Relaxed structures from a DFT study of RhF2 adsorbed on Al/Rh-terminated RhAl(110)

They can include metastable forms and reference structures, such as a clean host or a free molecule. Learned potentials proposed many of the starting structures, and made any amorphous part.

A slab (Al32F2Rh33), relaxed in rev-vdW-DF2 with the first 32 atoms held:
67
Lattice="10.3569 0 0 -3.4523 9.7646 0 0 0 22.5" pbc="T T F"
Rh 0.863 1.221 6
Al 3.452 1.221 6
Rh 6.042 1.221 6
Al 8.631 1.221 6
Al 0 3.662 6
Rh 2.589 3.662 6
Al 5.178 3.662 6
Rh 7.768 3.662 6
Rh -0.863 6.103 6
Al 1.726 6.103 6
Rh 4.315 6.103 6
Al 6.905 6.103 6
Al -1.726 8.544 6
Rh 0.863 8.544 6
Al 3.452 8.544 6
Rh 6.042 8.544 6
Al 0 0 8.114
Rh 2.589 0 8.114
Al 5.178 0 8.114
Rh 7.768 0 8.114
Rh -0.863 2.441 8.114
Al 1.726 2.441 8.114
Rh 4.315 2.441 8.114
Al 6.905 2.441 8.114
Al -1.726 4.882 8.114
Rh 0.863 4.882 8.114
Al 3.452 4.882 8.114
Rh 6.042 4.882 8.114
Rh -2.589 7.324 8.114
Al 0 7.324 8.114
Rh 2.589 7.324 8.114
Al 5.179 7.324 8.114
Rh 0.864 1.221 10.214
Rh 6.019 1.237 10.196
Al 8.617 1.218 10.224
Rh 2.589 3.662 10.201
Rh 7.768 3.662 10.174
Rh -0.84 6.087 10.197
Rh 4.315 6.103 10.214
Al 6.919 6.105 10.224
Al -1.723 8.53 10.224
Rh 0.863 8.544 10.174
Rh 6.042 8.544 10.169
Al 3.45 8.558 10.224
Al 3.448 1.23 10.259
Al 0.011 3.661 10.259
Al 5.168 3.662 10.259
Al 1.73 6.093 10.26
Rh 7.756 0.008 12.234
Rh 9.423 2.429 12.222
Rh 6.113 4.894 12.222
Rh -2.577 7.315 12.234
Rh 2.577 7.394 12.222
Rh -0.85 9.694 12.222
Rh 4.308 2.447 12.293
Rh 0.872 4.876 12.294
Al 5.174 0.037 12.441
Al 6.869 2.433 12.44
Al -1.69 4.89 12.44
Al 0.005 7.286 12.441
Al 5.213 7.373 12.394
Al 6.87 9.715 12.394
Al 1.644 2.325 12.472
Al 3.534 4.998 12.472
F 1.416 1.998 14.291
Rh 2.592 3.659 14.263
F 3.768 5.321 14.292

A slab (Al32F2Rh33), relaxed in rev-vdW-DF2 with the first 32 atoms held:
67
Lattice="10.3569 0 0 -3.4523 9.7646 0 0 0 22.5" pbc="T T F"
Rh 0.863 1.221 6
Al 3.452 1.221 6
Rh 6.042 1.221 6
Al 8.631 1.221 6
Al 0 3.662 6
Rh 2.589 3.662 6
Al 5.178 3.662 6
Rh 7.768 3.662 6
Rh -0.863 6.103 6
Al 1.726 6.103 6
Rh 4.315 6.103 6
Al 6.905 6.103 6
Al -1.726 8.544 6
Rh 0.863 8.544 6
Al 3.452 8.544 6
Rh 6.042 8.544 6
Al 0 0 8.114
Rh 2.589 0 8.114
Al 5.178 0 8.114
Rh 7.768 0 8.114
Rh -0.863 2.441 8.114
Al 1.726 2.441 8.114
Rh 4.315 2.441 8.114
Al 6.905 2.441 8.114
Al -1.726 4.882 8.114
Rh 0.863 4.882 8.114
Al 3.452 4.882 8.114
Rh 6.042 4.882 8.114
Rh -2.589 7.324 8.114
Al 0 7.324 8.114
Rh 2.589 7.324 8.114
Al 5.179 7.324 8.114
Rh 0.856 1.228 10.184
Al 3.458 1.216 10.244
Rh 6.045 1.215 10.196
Al 8.631 1.221 10.239
Al 0 3.662 10.242
Rh 2.58 3.666 10.184
Al 5.178 3.662 10.224
Rh 7.777 3.658 10.184
Rh -0.856 6.095 10.184
Al 1.726 6.103 10.239
Rh 4.312 6.109 10.197
Al 6.899 6.107 10.244
Al -1.726 8.544 10.224
Rh 0.869 8.543 10.195
Al 3.452 8.544 10.241
Rh 6.035 8.545 10.197
Rh 9.49 2.437 12.248
Rh 4.309 2.465 12.226
Rh 0.867 4.887 12.248
Rh 6.048 4.858 12.226
Rh -2.563 7.324 12.226
Rh -0.888 9.764 12.227
Rh 2.614 7.361 12.271
Rh 4.289 9.729 12.271
Al 1.727 2.44 12.405
Al 6.896 2.41 12.412
Al -1.727 4.883 12.405
Al 3.461 4.913 12.411
Al 0.027 7.343 12.412
Al 6.878 9.746 12.411
Al 5.108 0.05 12.713
Al 5.25 7.273 12.707
F 5.121 7.363 14.511
Rh 3.453 8.543 14.469
F 1.786 9.723 14.516

A slab (Al32F2Rh33), relaxed in rev-vdW-DF2 with the first 32 atoms held:
67
Lattice="10.3569 0 0 -3.4523 9.7646 0 0 0 22.5" pbc="T T F"
Rh 0.863 1.221 6
Al 3.452 1.221 6
Rh 6.042 1.221 6
Al 8.631 1.221 6
Al 0 3.662 6
Rh 2.589 3.662 6
Al 5.178 3.662 6
Rh 7.768 3.662 6
Rh -0.863 6.103 6
Al 1.726 6.103 6
Rh 4.315 6.103 6
Al 6.905 6.103 6
Al -1.726 8.544 6
Rh 0.863 8.544 6
Al 3.452 8.544 6
Rh 6.042 8.544 6
Al 0 0 8.114
Rh 2.589 0 8.114
Al 5.178 0 8.114
Rh 7.768 0 8.114
Rh -0.863 2.441 8.114
Al 1.726 2.441 8.114
Rh 4.315 2.441 8.114
Al 6.905 2.441 8.114
Al -1.726 4.882 8.114
Rh 0.863 4.882 8.114
Al 3.452 4.882 8.114
Rh 6.042 4.882 8.114
Rh -2.589 7.324 8.114
Al 0 7.324 8.114
Rh 2.589 7.324 8.114
Al 5.179 7.324 8.114
Rh 6.049 8.53 10.146
Rh 0.863 1.223 10.201
Al 3.461 1.222 10.248
Rh 6.045 1.217 10.231
Al 8.646 1.22 10.216
Al -0.003 3.666 10.244
Rh 2.577 3.677 10.182
Al 5.185 3.657 10.237
Rh 7.762 3.661 10.2
Rh -0.861 6.105 10.19
Al 1.716 6.108 10.241
Rh 4.312 6.094 10.183
Al 6.912 6.114 10.24
Al 3.426 8.518 10.194
Rh 0.856 8.552 10.198
Al -1.736 8.555 10.255
Rh 4.396 9.66 12.137
Rh 9.484 2.422 12.232
Rh 4.293 2.482 12.224
Rh 6.045 4.906 12.242
Rh 2.577 7.34 12.229
Rh 2.591 0.015 12.261
Rh 0.857 4.89 12.255
Rh -2.584 7.354 12.26
Al 1.719 2.446 12.401
Al -1.728 4.904 12.417
Al 3.449 4.909 12.406
Al 5.213 7.323 12.41
Al 0.006 7.351 12.424
Al 6.911 2.499 12.532
Al 5.224 0.06 12.718
Al -3.436 9.755 12.844
Rh 7.706 1.012 14.342
F 5.637 0.503 14.432
F 9.831 0.561 14.486
